Relaxed structures: Tl2LiMnH6

Hydrostatic pressure was applied to Tl2LiMnH6. The atoms and the lattice relaxed at each pressure.

Tl2LiMnH6 (P-3m1), at 2 GPa, spin-polarized, relaxed in PBEsol (VASP) (doubtful):
{"group": "P-3m1", "cell": {"a": 4.998, "c": 4.941}, "sites": [["H", "6i", 0.1529, 0.3058, 0.6955], ["Li", "1a", 0, 0, 0], ["Mn", "1b", 0, 0, 0.5], ["Tl", "2d", "1/3", "2/3", 0.2411]]}

Tl2LiMnH6 (P-3m1), at 2 GPa, spin-polarized, relaxed in LDA (our DFT code):
{"group": "P-3m1", "cell": {"a": 4.881, "c": 4.88}, "sites": [["H", "6i", 0.1557, 0.3113, 0.6961], ["Li", "1a", 0, 0, 0], ["Mn", "1b", 0, 0, 0.5], ["Tl", "2d", "1/3", "2/3", 0.2444]]}

Tl2LiMnH6 (P-3m1), at 2 GPa, spin-polarized, relaxed in r2SCAN (our DFT code):
{"group": "P-3m1", "cell": {"a": 5.287, "c": 4.893}, "sites": [["H", "6i", 0.1444, 0.2888, 0.6996], ["Li", "1a", 0, 0, 0], ["Mn", "1b", 0, 0, 0.5], ["Tl", "2d", "1/3", "2/3", 0.2439]]}

Tl2LiMnH6 (P-3m1), at 4 GPa, spin-polarized, relaxed in PBEsol (VASP) (doubtful):
{"group": "P-3m1", "cell": {"a": 4.885, "c": 4.886}, "sites": [["H", "6i", 0.1568, 0.3136, 0.6954], ["Li", "1a", 0, 0, 0], ["Mn", "1b", 0, 0, 0.5], ["Tl", "2d", "1/3", "2/3", 0.2369]]}

Tl2LiMnH6 (P-3m1), at 4 GPa, spin-polarized, relaxed in LDA (our DFT code):
{"group": "P-3m1", "cell": {"a": 4.79, "c": 4.802}, "sites": [["H", "6i", 0.1582, 0.3164, 0.6993], ["Li", "1a", 0, 0, 0], ["Mn", "1b", 0, 0, 0.5], ["Tl", "2d", "1/3", "2/3", 0.2461]]}

Tl2LiMnH6 (P-3m1), at 4 GPa, spin-polarized, relaxed in r2SCAN (our DFT code):
{"group": "P-3m1", "cell": {"a": 5.15, "c": 4.845}, "sites": [["H", "6i", 0.1482, 0.2965, 0.6995], ["Li", "1a", 0, 0, 0], ["Mn", "1b", 0, 0, 0.5], ["Tl", "2d", "1/3", "2/3", 0.235]]}

Tl2LiMnH6 (P-3m1), at 6 GPa, spin-polarized, relaxed in PBEsol (VASP) (doubtful):
{"group": "P-3m1", "cell": {"a": 4.8, "c": 4.832}, "sites": [["H", "6i", 0.1597, 0.3193, 0.696], ["Li", "1a", 0, 0, 0], ["Mn", "1b", 0, 0, 0.5], ["Tl", "2d", "1/3", "2/3", 0.2357]]}

Tl2LiMnH6 (P-3m1), at 6 GPa, spin-polarized, relaxed in LDA (our DFT code):
{"group": "P-3m1", "cell": {"a": 4.72, "c": 4.732}, "sites": [["H", "6i", 0.16, 0.3201, 0.7026], ["Li", "1a", 0, 0, 0], ["Mn", "1b", 0, 0, 0.5], ["Tl", "2d", "1/3", "2/3", 0.2488]]}

Tl2LiMnH6 (P-3m1), at 6 GPa, spin-polarized, relaxed in r2SCAN (our DFT code):
{"group": "P-3m1", "cell": {"a": 5.041, "c": 4.81}, "sites": [["H", "6i", 0.1515, 0.303, 0.6989], ["Li", "1a", 0, 0, 0], ["Mn", "1b", 0, 0, 0.5], ["Tl", "2d", "1/3", "2/3", 0.2296]]}
